Relaxed structures: amorphous SiO2/HfO2 with an oxide layer of 75% Eu and 25% P

Each slab has the added oxide between SiO2 below and HfO2 above. Learned potentials melted, quenched and relaxed it. DFT then relaxed only its middle, for up to 12 steps.

A slab (Eu6Hf24O110P2Si24), relaxed in r2SCAN:
166
Lattice="10.5 0 0 0 10.5 0 0 0 30" pbc="T T F"
O 7.487 4.775 5.386
O 4.785 4.361 5.495
O 6.222 2.207 5.658
O 9.976 4.324 5.819
O 2.153 3.563 5.855
Si 6.265 3.812 5.944
O 9.567 6.902 5.851
O 0.274 1.742 6.145
Si 8.825 5.439 6.149
O 1.538 8.068 6.071
O 9.984 9.557 6.24
O 6.051 10.086 6.218
O 8.296 1.01 6.312
Si 0.625 3.317 6.389
Si 3.409 4.463 6.378
O 2.889 5.972 6.4
O 4.306 8.141 6.475
Si 6.728 1.001 6.642
Si 10.488 8.053 6.589
Si 9.77 0.587 6.733
Si 2.859 7.511 6.84
Si 5.507 8.925 7.221
O 6.395 3.799 7.565
O 8.242 5.737 7.635
O 6.797 7.999 7.659
O 0.604 3.731 7.944
O 3.838 4.085 7.912
O 0.049 7.833 8.241
O 9.853 0.628 8.34
O 6.477 1.127 8.27
O 2.609 7.785 8.424
Si 7.15 6.618 8.453
O 4.895 9.647 8.54
Si 5.287 4.387 8.574
O 5.663 5.964 8.64
Si 1.285 8.338 9.178
Si 5.721 0.248 9.391
O 2.704 2.517 9.36
Si 1.254 3.235 9.413
O 1.249 9.932 9.555
Si 0.039 0.519 9.758
O 5.087 3.647 10.001
O 7.706 6.534 10.01
O 0.4 2.047 10.163
O 4.687 1.07 10.292
O 6.898 10.076 10.264
Si 3.955 2.511 10.412
O 1.304 4.47 10.468
O 1.158 7.603 10.588
O 9.487 0.021 10.865
O 7.626 1.948 11.194
Si 7.923 0.336 11.269
O 9.704 5.498 11.44
Si 8.131 5.889 11.457
O 3.389 2.725 11.89
Si 0.626 4.885 11.89
O 7.403 4.509 11.957
Si 1.15 7.709 12.162
Si 7.417 2.944 12.501
O 7.938 7.09 12.556
O 1.393 6.173 12.656
O 2.489 8.549 12.677
O 7.746 10.248 12.725
O 10.306 8.289 12.842
O 0.694 3.823 13.077
O 6.053 2.576 13.303
O 8.596 2.471 13.541
Si 8.96 7.727 13.655
O 1.558 10.484 13.845
Eu 0.26 1.819 13.856
Eu 3.966 2.968 13.9
P 2.38 9.269 14.071
O 3.892 9.737 14.406
O 9.521 6.5 14.594
Eu 7.563 0.487 14.678
O 8.37 8.706 14.811
O 3.017 4.972 14.889
O 1.918 8.227 15.057
Eu 1.094 6.11 15.165
O 1.993 2.183 15.33
O 4.745 1.367 15.528
O 9.571 1.03 15.63
O 5.284 4.243 15.79
P 4.531 10.327 15.763
O 5.924 9.776 15.95
Si 3.855 4.85 16.246
Eu 8.608 7.213 16.688
O 7.275 1.992 16.773
O 3.538 10.09 16.837
Si 1.927 2.485 16.92
Hf 5.495 2.719 17.099
O 0.459 3.289 17.077
O 3.331 3.429 17.059
O 0.011 6.026 17.129
Hf 9.24 2.135 17.204
O 7.302 5.667 17.374
O 3.647 5.936 17.389
O 2.048 1.424 18.145
O 5.101 1.376 18.511
O 8.376 8.604 18.49
O 9.05 1.011 18.713
Eu 7.019 10.411 18.725
O 8.827 3.614 18.755
O 5.453 3.953 18.799
Hf 0.086 4.91 18.797
O 1.94 9.132 18.842
O 5.096 9.219 18.876
Hf 3.397 10.413 18.915
O 1.814 3.838 19.075
Hf 7.3 5.099 19.216
Hf 3.296 5.181 19.279
O 1.483 6.215 19.524
O 9.13 6.083 19.64
O 6.715 6.733 20.154
O 3.768 6.765 20.303
Hf 8.658 7.913 20.33
O 7.018 1.429 20.39
Hf 5.303 2.525 20.406
Hf 1.841 7.995 20.374
O 3.485 1.371 20.45
Hf 8.939 2.301 20.463
Hf 1.716 2.39 20.479
Hf 5.262 8.074 20.466
O 0.139 1.296 20.692
O 10.46 3.844 20.832
O 10.468 8.663 20.838
O 3.671 3.933 20.87
O 7.017 3.883 20.899
O 3.497 9.234 20.917
O 7.066 9.187 20.857
O 1.776 2.707 22.527
O 5.279 2.704 22.525
O 8.773 2.706 22.524
O 1.78 7.957 22.531
O 5.274 7.955 22.525
O 8.775 7.955 22.528
O 1.777 5.235 22.722
O 5.276 5.232 22.719
O 8.777 5.234 22.722
O 1.776 10.485 22.723
O 5.274 10.483 22.724
O 8.776 10.482 22.721
Hf 0.025 4.122 23.009
Hf 3.526 4.12 23.008
Hf 7.025 4.12 23.008
Hf 0.026 9.372 23.012
Hf 3.525 9.37 23.013
Hf 7.024 9.37 23.01
Hf 1.776 1.458 24.112
Hf 5.275 1.458 24.112
Hf 8.775 1.458 24.109
Hf 1.778 6.706 24.114
Hf 5.276 6.707 24.11
Hf 8.776 6.707 24.113
O 0.025 0.313 24.536
O 3.524 0.311 24.538
O 7.026 0.312 24.534
O 0.023 2.754 24.483
O 3.527 2.753 24.483
O 7.026 2.754 24.486
O 0.027 5.561 24.536
O 3.527 5.559 24.534
O 7.027 5.561 24.534
O 0.025 8.003 24.487
O 3.529 8.002 24.489
O 7.023 8.004 24.484

A slab (Eu6Hf24O110P2Si24), relaxed in r2SCAN:
166
Lattice="10.5 0 0 0 10.5 0 0 0 30" pbc="T T F"
O 8.751 1.072 5.494
O 0.899 1.515 5.61
O 9.747 3.645 5.701
O 7.981 8.925 5.771
O 6.188 0.344 5.971
O 3.649 1.097 6.025
O 9.071 6.394 5.977
Si 9.928 2.061 6.081
Si 7.746 10.481 6.211
O 7.373 4.471 6.35
Si 8.949 4.845 6.482
Si 2.13 1.106 6.609
Si 8.864 7.868 6.652
O 10.311 8.581 6.731
Si 5.07 1.144 6.824
O 5.533 2.681 6.99
O 1.906 10.106 7.185
Si 6.373 3.944 7.5
O 9.815 1.931 7.71
O 2.064 2.247 7.742
O 8.029 0.079 7.816
O 5.334 5.141 7.841
Si 0.784 9.171 7.868
O 9.45 4.824 8.04
O 8.181 7.773 8.137
O 4.922 0.519 8.324
Si 9.256 0.728 8.649
O 1.421 7.861 8.554
O 7.304 3.575 8.794
O 10.433 10.126 8.881
O 3.167 4.187 8.991
Si 4.35 5.271 9.11
Si 2.384 2.801 9.205
O 3.718 6.763 9.189
Si 8.499 4.546 9.296
Si 2.683 7.912 9.647
O 7.81 5.902 9.654
Si 7.682 7.48 9.679
O 3.36 9.402 9.729
Si 4.187 0.322 9.752
O 8.749 1.351 10.019
O 3.221 1.62 9.966
O 0.99 2.901 10.003
O 5.164 5.087 10.498
O 6.215 7.532 10.458
O 9.297 4.139 10.63
O 8.648 8.279 10.685
O 5.337 0.337 10.895
O 2.099 7.563 11.121
Si 0.131 3.436 11.223
Si 5.928 6.196 11.442
Si 8.751 1.27 11.618
O 7.285 1.826 12.116
O 1.071 4.375 12.104
O 7.289 5.623 12.082
O 9.256 10.348 12.063
O 9.849 2.353 12.197
Si 9.028 8.754 12.187
Si 5.723 1.066 12.305
O 10.408 8.034 12.541
Si 1.486 7.767 12.595
O 4.636 2.074 12.797
O 4.982 6.409 12.771
Eu 7.914 4 13.213
O 2.241 9.066 13.263
O 7.963 8.601 13.391
O 6.117 10.431 13.387
O 1.641 6.442 13.526
Si 0.944 4.953 13.635
O 5.876 4.059 14.004
O 9.868 4.808 14.058
Si 5.348 5.597 14.174
Si 7.31 9.822 14.301
O 0.831 0.163 14.606
P 2.152 9.935 14.586
O 3.32 0.414 14.663
O 8.398 0.431 14.73
Eu 3.921 2.879 14.728
O 1.729 4.051 14.729
O 6.58 6.32 14.936
O 4.029 5.383 15.072
O 6.583 9.229 15.628
O 2.437 8.95 15.742
O 10.034 8.929 15.917
Hf 9.857 0.541 16.123
O 0.502 6.55 16.1
Eu 10.45 3.946 16.27
Eu 2.787 6.666 16.394
O 4.734 1.909 16.496
Hf 6.664 7.418 16.531
O 8.839 2.405 16.596
O 0.881 1.855 16.75
P 10.144 7.654 16.716
Eu 4.389 10.129 16.657
O 8.697 7.031 16.793
O 4.746 7.673 16.772
O 9.271 0.11 17.999
O 6.537 3.444 18.246
O 0.056 7.921 18.162
O 3.084 3.468 18.271
O 0.359 4.399 18.296
O 3.251 0.886 18.419
O 6.432 0.865 18.439
O 6.512 6.186 18.377
Hf 8.106 2.151 18.491
Hf 4.863 2.34 18.547
O 3.302 6.131 18.458
O 6.573 8.651 18.451
O 3.369 8.875 18.486
Hf 1.614 2.137 18.624
Hf 4.798 7.458 18.976
Eu 8.531 7.419 19.105
O 10.136 2.067 19.323
O 8.357 3.682 19.847
Hf 6.591 4.757 19.92
Hf 9.855 0.081 19.956
Hf 3.041 4.806 19.973
Hf 6.592 10.048 20.014
Hf 3.317 10.108 20.037
O 4.842 3.663 20.12
O 1.381 0.4 20.214
Hf 10.366 4.193 20.205
O 8.455 9.154 20.302
O 4.838 0.92 20.439
O 1.639 3.235 20.379
O 8.134 1.061 20.456
O 1.262 5.801 20.534
O 4.833 6.125 20.519
O 4.939 8.863 20.452
O 8.24 5.993 20.597
O 3.067 4.908 22.15
O 6.569 4.91 22.148
O 3.069 10.16 22.145
O 6.573 10.159 22.146
O 10.068 10.165 22.147
O 10.075 4.916 22.152
O 3.07 2.186 22.342
O 6.572 2.186 22.341
O 10.071 2.193 22.338
O 3.07 7.435 22.344
O 6.572 7.435 22.342
O 10.072 7.441 22.341
Hf 1.318 1.075 22.628
Hf 4.82 1.073 22.629
Hf 8.322 1.073 22.631
Hf 1.32 6.323 22.636
Hf 4.82 6.322 22.633
Hf 8.322 6.324 22.632
Hf 3.07 3.657 23.733
Hf 6.571 3.657 23.731
Hf 10.072 3.659 23.733
Hf 3.071 8.909 23.73
Hf 6.572 8.908 23.731
Hf 10.072 8.911 23.731
O 1.321 4.952 24.112
O 4.819 4.95 24.105
O 8.318 4.951 24.103
O 1.319 10.203 24.1
O 4.82 10.201 24.102
O 8.319 10.202 24.106
O 1.319 2.509 24.157
O 4.821 2.509 24.155
O 8.323 2.51 24.159
O 1.321 7.763 24.16
O 4.821 7.76 24.156
O 8.322 7.76 24.159

A slab (Eu6Hf24O110P2Si24), relaxed in r2SCAN:
166
Lattice="10.5 0 0 0 10.5 0 0 0 30" pbc="T T F"
O 8.5 3.417 5.093
O 6.526 1.433 5.611
Si 7.221 2.867 6.012
O 3.839 0.305 6.181
O 5.876 3.805 6.225
Si 9.366 3.855 6.482
Si 5.399 0.698 6.577
O 9.153 5.465 6.634
O 0.466 3.497 6.702
O 6.089 9.77 6.845
O 1.533 9.385 7.032
Si 2.679 0.043 7.328
O 3.312 3.668 7.325
O 8.234 2.994 7.364
O 7.688 7.738 7.423
Si 4.943 3.433 7.536
O 1.906 1.447 7.56
Si 1.785 3.06 7.627
O 5.182 1.82 7.767
Si 8.811 6.591 7.755
O 10.291 7.312 7.947
Si 6.584 8.789 8.012
Si 1.046 8.331 8.211
O 5.242 8.067 8.635
O 5.672 4.279 8.715
O 2.461 7.602 8.654
O 3.459 9.999 8.674
O 8.081 5.749 8.953
O 1.367 3.552 9.123
O 7.314 9.8 9.061
Si 3.756 8.474 9.206
O 0.505 9.265 9.425
Si 6.891 4.844 9.665
O 7.646 3.663 10.447
Si 7.476 9.558 10.649
Si 0.945 3.642 10.665
O 10.07 2.808 10.795
O 3.731 8.425 10.789
O 6.174 5.677 10.88
O 7.056 8.048 11.006
Si 0.077 9.206 10.99
O 0.744 5.191 11.114
O 9.029 9.691 11.121
O 6.321 10.479 11.34
Si 8.651 3.01 11.511
O 2.042 2.976 11.627
O 0.28 7.695 11.565
O 1.074 10.149 11.843
Si 6.565 6.821 11.944
O 8.008 1.628 12.009
Si 0.964 6.37 12.203
Si 3.645 7.865 12.275
O 2.63 6.594 12.408
Si 6.557 1.102 12.502
O 5.518 2.357 12.649
O 5.157 7.418 12.707
O 8.911 3.778 12.93
O 2.832 1.062 13.209
Si 2.404 2.621 13.158
O 7.562 6.683 13.179
Si 1.938 10.21 13.225
O 3.061 9.002 13.257
O 3.565 3.656 13.626
O 0.543 6.046 13.713
O 6.559 0.251 13.867
Si 5.202 3.217 14.037
O 1.11 2.771 14.139
Si 8.639 3.01 14.35
O 5.557 4.863 14.335
Eu 6.823 8.581 14.282
O 0.957 10.112 14.478
O 9.07 1.465 14.63
O 7.047 2.944 14.583
Eu 2.446 5.855 15.081
O 8.893 8.797 15.053
O 4.768 2.401 15.388
O 9.632 3.855 15.427
Eu 9.422 6.586 15.505
Hf 9.861 10.429 15.646
Si 0.621 3.084 15.68
P 5.69 5.348 15.815
O 5.992 6.854 15.752
Eu 6.544 1.133 16.044
O 3.439 7.585 16.164
O 6.154 9.428 16.179
O 1.778 4.024 16.291
O 0.933 6.943 16.334
O 4.287 5.137 16.417
O 0.413 1.764 16.618
O 6.72 4.621 16.63
Hf 5.092 8.227 17.237
O 0.537 9.735 17.151
O 8.352 0.522 17.296
Eu 3.848 3.03 17.313
O 8.525 6.71 17.425
Hf 1.977 8.317 17.371
O 3.667 9.544 17.562
O 5.274 1.351 17.934
Hf 0.775 0.772 18.485
O 2.546 1.668 18.511
Eu 7.418 5.53 18.715
O 5.337 6.863 18.836
O 5.094 4.162 18.969
O 2.505 7.288 18.999
O 5.911 9.433 19.031
Hf 7.653 0.103 19.138
Hf 3.99 0.324 19.2
O 9.638 4.441 19.178
O 9.233 9.454 19.246
O 1.741 4.875 19.312
O 1.972 9.857 19.344
Hf 3.759 5.63 19.68
O 10.084 1.59 19.795
P 0.36 5.106 19.905
O 7.427 1.891 20.076
O 0.06 6.582 20.204
O 7.498 7.039 20.442
O 4.582 1.521 20.618
Hf 9.064 2.976 20.727
Hf 5.617 3.097 20.689
Hf 5.786 8.109 20.663
Hf 9.187 8.209 20.726
Hf 2.299 8.4 20.722
O 3.997 9.492 20.982
O 7.449 4.212 21.081
O 4.01 7.007 21.051
O 7.458 9.498 21.146
O 0.275 4.265 21.205
O 4.093 4.378 21.208
O 0.465 9.096 21.271
O 2.213 3.026 22.817
O 5.71 3.03 22.82
O 9.216 3.033 22.816
O 2.215 8.277 22.808
O 5.714 8.281 22.813
O 9.214 8.283 22.817
O 2.216 0.304 23.011
O 5.716 0.309 23.006
O 9.216 0.309 23.003
O 2.214 5.552 23.005
O 5.715 5.556 23.007
O 9.213 5.56 23.014
Hf 0.461 4.441 23.299
Hf 3.964 4.437 23.299
Hf 7.465 4.444 23.301
Hf 0.464 9.691 23.295
Hf 3.966 9.691 23.295
Hf 7.466 9.692 23.295
Hf 2.215 1.775 24.402
Hf 5.715 1.774 24.401
Hf 9.216 1.776 24.397
Hf 2.215 7.025 24.392
Hf 5.715 7.028 24.396
Hf 9.215 7.03 24.402
O 0.463 0.626 24.824
O 3.968 0.628 24.823
O 7.466 0.627 24.823
O 0.461 3.068 24.774
O 3.96 3.07 24.777
O 7.467 3.068 24.771
O 0.467 5.879 24.825
O 3.965 5.878 24.819
O 7.462 5.88 24.83
O 0.467 8.32 24.768
O 3.964 8.32 24.767
O 7.464 8.322 24.769

A slab (Eu6Hf24O110P2Si24), relaxed in r2SCAN:
166
Lattice="10.5 0 0 0 10.5 0 0 0 29" pbc="T T F"
O 1.021 2.878 5.171
O 8.848 3.365 5.151
O 9.662 0.844 5.301
O 3.728 3.622 5.336
O 8.934 8.699 5.298
O 1.872 5.429 5.357
O 8.555 5.945 5.38
O 5.6 1.878 5.639
O 6.349 4.383 5.632
Si 10.038 2.383 5.691
Si 2.183 3.877 5.766
Si 7.954 4.515 5.897
O 3.03 7.819 5.985
Si 8.817 10.15 6.033
Si 5.149 3.364 6.084
Si 9.135 7.288 6.099
O 7.244 10.468 6.15
O 4.617 9.996 6.153
Si 1.817 6.752 6.313
O 0.26 7.228 6.277
Si 5.798 0.552 6.529
Si 4.233 8.568 6.82
O 5.679 7.827 7.015
O 10.024 2.492 7.318
O 2.139 3.711 7.387
O 8.171 4.303 7.512
O 8.223 7.359 7.458
O 9.385 9.998 7.534
O 4.959 3.397 7.712
O 2.187 6.271 7.824
O 5.723 0.973 8.111
Si 6.803 7.678 8.184
Si 9.48 3.697 8.26
O 3.749 8.803 8.334
O 1.15 9.013 8.331
O 0.044 4.913 8.363
Si 1.66 4.864 8.419
Si 10.202 9.527 8.815
Si 5.421 2.341 8.864
O 6.314 6.437 9.13
O 7.088 8.956 9.152
Si 2.489 8.989 9.365
O 6.714 2.807 9.723
O 9.261 0.034 9.793
O 9.166 3.361 9.78
O 4.214 2.105 9.918
O 2.009 4.519 9.918
O 10.025 8.199 9.887
Si 7.787 9.906 10.305
O 2.164 10.322 10.296
O 4.781 4.529 10.385
Si 5.892 5.713 10.506
O 2.79 7.848 10.481
Si 7.833 3.471 10.675
O 6.737 0.401 10.945
Si 4.362 3.159 11.129
O 7.24 4.943 11.078
O 0.427 1.465 11.513
Si 1.821 4.497 11.514
O 5.064 6.739 11.45
Si 9.809 8.441 11.491
O 8.314 9.065 11.636
Si 1.421 0.186 11.738
Si 3.473 7.109 11.771
O 2.904 3.308 11.885
O 8.445 2.673 12.007
O 2.426 5.879 12.037
O 0.394 3.982 12.061
O 0.494 9.38 12.095
O 5.271 2.634 12.349
Si 10.11 2.568 12.392
O 9.791 7.065 12.371
O 2.452 0.511 12.95
Eu 6.696 1.005 13.031
O 3.624 7.914 13.134
O 7.6 7.204 13.626
P 8.998 6.657 13.68
O 9.071 5.156 13.826
O 10.108 2.104 13.927
Eu 3.55 2.367 13.908
O 4.339 4.803 14.056
O 4.94 0.82 14.414
Eu 3.443 9.522 14.543
O 1.825 4.762 14.569
Eu 5.74 6.81 14.849
O 9.843 7.193 14.885
O 7.539 0.518 15.088
P 3.246 4.878 15.129
O 5.377 8.886 15.441
O 10.215 9.983 15.428
Hf 9.299 1.163 15.572
Eu 10.328 4.945 15.699
O 3.359 3.493 15.89
O 3.537 6.126 15.951
O 8.915 3.148 16.093
O 2.115 9.197 16.22
O 7.093 6.17 16.375
Hf 0.26 8.383 16.427
Hf 5.928 0.089 16.579
O 1.115 6.555 16.802
O 3.989 0.618 17.034
O 6.698 1.775 17.419
O 9.487 1.21 17.682
O 9.228 7.83 17.786
Hf 8.208 2.92 17.922
O 9.442 4.886 17.882
O 4.226 4.854 17.994
Eu 3.369 2.713 18.106
Hf 2.705 6.194 18.084
Hf 7.878 6.269 18.108
O 3.625 8.007 18.054
O 6.083 9.416 18.149
Hf 2.768 9.892 18.101
O 1.649 4.252 18.422
O 0.825 9.27 18.368
O 1.798 1.162 18.766
O 7.067 4.352 18.759
O 6.408 6.76 19.339
Hf 10.444 1.023 19.415
Hf 0.124 4.856 19.519
O 1.179 6.622 19.485
Hf 5.075 8.297 19.461
Hf 5.313 4.869 19.616
Hf 10.231 8.106 19.561
O 9.549 2.893 19.763
O 3.759 9.808 19.919
O 4.234 3.169 20.027
O 3.955 6.44 20.026
O 9.166 6.388 20.009
O 9.392 9.933 20.035
O 10.49 1.224 21.633
O 10.49 4.72 21.637
O 10.491 8.225 21.635
O 5.243 1.227 21.653
O 5.241 4.726 21.652
O 5.243 8.221 21.651
O 2.715 1.223 21.84
O 7.961 1.221 21.837
O 2.716 4.72 21.843
O 7.961 4.722 21.83
O 2.717 8.225 21.842
O 7.962 8.22 21.827
Hf 3.833 2.971 22.138
Hf 9.079 2.972 22.115
Hf 3.833 6.473 22.135
Hf 9.081 6.471 22.115
Hf 3.831 9.974 22.134
Hf 9.079 9.971 22.114
Hf 1.238 1.221 23.223
Hf 6.497 1.22 23.234
Hf 1.242 4.719 23.225
Hf 6.498 4.721 23.232
Hf 1.242 8.222 23.223
Hf 6.499 8.219 23.23
O 5.203 2.975 23.612
O 7.646 2.972 23.648
O 10.448 2.971 23.59
O 5.202 6.473 23.611
O 7.647 6.471 23.646
O 10.449 6.472 23.589
O 5.202 9.974 23.607
O 7.645 9.966 23.648
O 10.446 9.977 23.588
O 2.39 2.969 23.659
O 2.388 6.471 23.652
O 2.387 9.972 23.656

A slab (Eu6Hf24O110P2Si24), relaxed in r2SCAN:
166
Lattice="10.5 0 0 0 10.5 0 0 0 30" pbc="T T F"
O 0.058 4.29 5.334
O 0.013 8.662 5.326
O 9.067 2.102 5.442
O 8.322 10.027 5.404
O 1.52 6.485 5.576
O 8.272 7.332 5.599
O 6.614 1.457 5.723
O 2.605 4.09 5.699
O 2.578 8.879 5.665
O 8.034 4.657 5.796
Si 9.26 3.594 6.003
Si 9.034 8.709 5.975
Si 8.101 0.973 6.078
Si 1.323 4.971 6.073
Si 1.286 8.006 6.054
O 4.821 10.1 6.089
O 4.25 2.17 6.183
O 4.728 7.453 6.22
O 4.949 4.838 6.521
Si 3.943 8.838 6.516
Si 5.319 1.043 6.579
Si 3.852 3.66 6.611
Si 8.076 6.075 6.603
Si 5.199 6.271 7.226
O 6.773 6.34 7.487
O 9.481 3.463 7.62
O 9.126 8.83 7.6
O 8.233 0.871 7.701
O 1.112 4.947 7.701
O 9.29 6.03 7.684
O 1.049 8.034 7.666
O 3.565 8.89 8.095
O 5.707 0.946 8.169
O 3.523 3.583 8.171
Si 10.117 4.784 8.324
Si 10.39 8.672 8.602
O 4.507 6.543 8.673
Si 7.152 0.854 8.92
O 1.491 1.993 8.948
O 0.285 10.129 9.21
Si 3.813 7.856 9.317
Si 2.815 2.856 9.369
O 10.102 7.68 9.826
O 9.989 4.539 9.894
O 7.374 10.032 9.873
Si 0.729 0.97 9.958
O 7.069 2.067 10.04
O 3.791 1.883 10.238
O 2.598 7.274 10.238
O 4.698 8.773 10.299
O 2.374 4.045 10.378
O 10.014 1.88 10.515
Si 9.797 3.403 11.036
O 1.727 0.637 11.207
Si 9.855 7.707 11.425
Si 7.593 9.839 11.5
Si 3.17 1.296 11.625
Si 7.224 2.242 11.701
O 8.398 3.404 11.801
O 8.959 9.016 11.762
Si 2.4 7.171 11.854
Si 4.684 9.121 11.876
Si 2.104 4.014 11.956
O 9.169 6.42 12.042
O 0.47 3.823 12.138
O 0.888 7.727 12.136
O 4.087 0.113 12.217
O 7.818 0.781 12.179
O 6.276 9.134 12.223
O 2.354 5.58 12.436
O 3.672 7.973 12.516
O 2.843 2.658 12.563
O 6.059 2.587 12.737
Eu 10.383 5.654 13.647
O 1.18 3.938 14.793
O 9.184 4.142 14.815
O 1.113 6.907 14.906
O 2.383 9.089 14.922
Eu 5.859 2.31 15.024
P 10.367 3.512 15.535
O 4.298 0.94 15.578
O 10.38 1.993 15.557
O 4.307 3.843 15.602
P 1.268 8.29 15.573
O 10.413 8.993 15.658
Eu 2.576 2.272 15.945
O 7.283 1.067 16.504
Eu 3.639 5.756 16.589
O 4.979 7.523 16.689
Eu 3.718 9.6 16.787
Eu 9.671 0.293 16.869
O 0.006 4.089 16.935
O 1.769 0.425 17.022
O 1.861 7.912 16.981
O 2.563 3.299 17.996
O 5.315 2.649 18.198
O 5.718 9.505 18.341
Hf 6.539 0.972 18.358
O 4.946 5.582 18.448
O 7.493 5.749 18.41
Hf 6.119 7.404 18.372
O 0.136 1.833 18.498
O 2.383 5.94 18.513
O 0.083 9.331 18.586
Hf 0.866 4.385 18.726
O 10.367 6.17 18.713
O 3.743 0.693 18.777
O 7.712 2.644 18.913
O 8.381 0.278 18.976
Hf 1.545 0.361 19.02
Hf 6.441 4.173 19.036
Hf 1.223 7.639 19.075
O 2.705 9.079 19.15
Hf 3.645 2.6 19.516
O 7.878 7.93 19.458
O 9.769 4.066 19.876
Hf 9.335 2.08 20.022
O 4.888 7.617 19.967
Hf 8.849 6.089 20.131
Hf 3.692 5.858 20.18
Hf 9.137 9.328 20.199
Hf 4.441 9.653 20.203
O 5.775 0.71 20.436
O 4.831 4.027 20.445
O 2.236 1.58 20.527
O 2.157 4.294 20.487
O 0.033 0.308 20.67
O 10.293 7.763 20.675
O 7.284 4.698 20.788
O 2.213 7.063 20.879
O 8.044 1.824 21.608
O 0.018 2.476 21.822
O 3.098 9.976 21.768
O 10.236 5.617 21.92
O 8.024 6.735 21.983
O 8.197 9.565 22.039
O 4.608 5.949 22.1
O 5.512 9.323 22.181
Hf 1.115 4.118 22.345
Hf 6.541 0.669 22.448
Hf 1.401 0.772 22.381
Hf 6.099 4.43 22.366
O 5.405 2.508 22.521
Hf 1.007 7.379 22.602
O 0.549 9.348 22.717
O 2.428 2.668 22.872
Hf 6.679 7.852 23.128
Hf 9.099 2.354 23.291
O 7.732 3.849 23.413
O 2.043 5.574 23.351
Hf 8.888 5.662 23.508
Hf 3.887 9.489 23.584
Hf 9.272 9.632 23.75
O 6.609 5.925 23.815
O 2.591 7.902 23.81
O 10.42 0.904 23.901
O 10.195 4.042 23.934
Hf 3.897 6.162 23.915
O 7.921 0.81 23.956
Hf 4.014 2.259 23.954
O 9.971 7.322 23.994
O 2.692 0.551 24.114
O 5.205 0.57 24.074
O 4.976 7.875 24.347
O 4.345 4.209 24.429
O 7.738 8.61 24.521
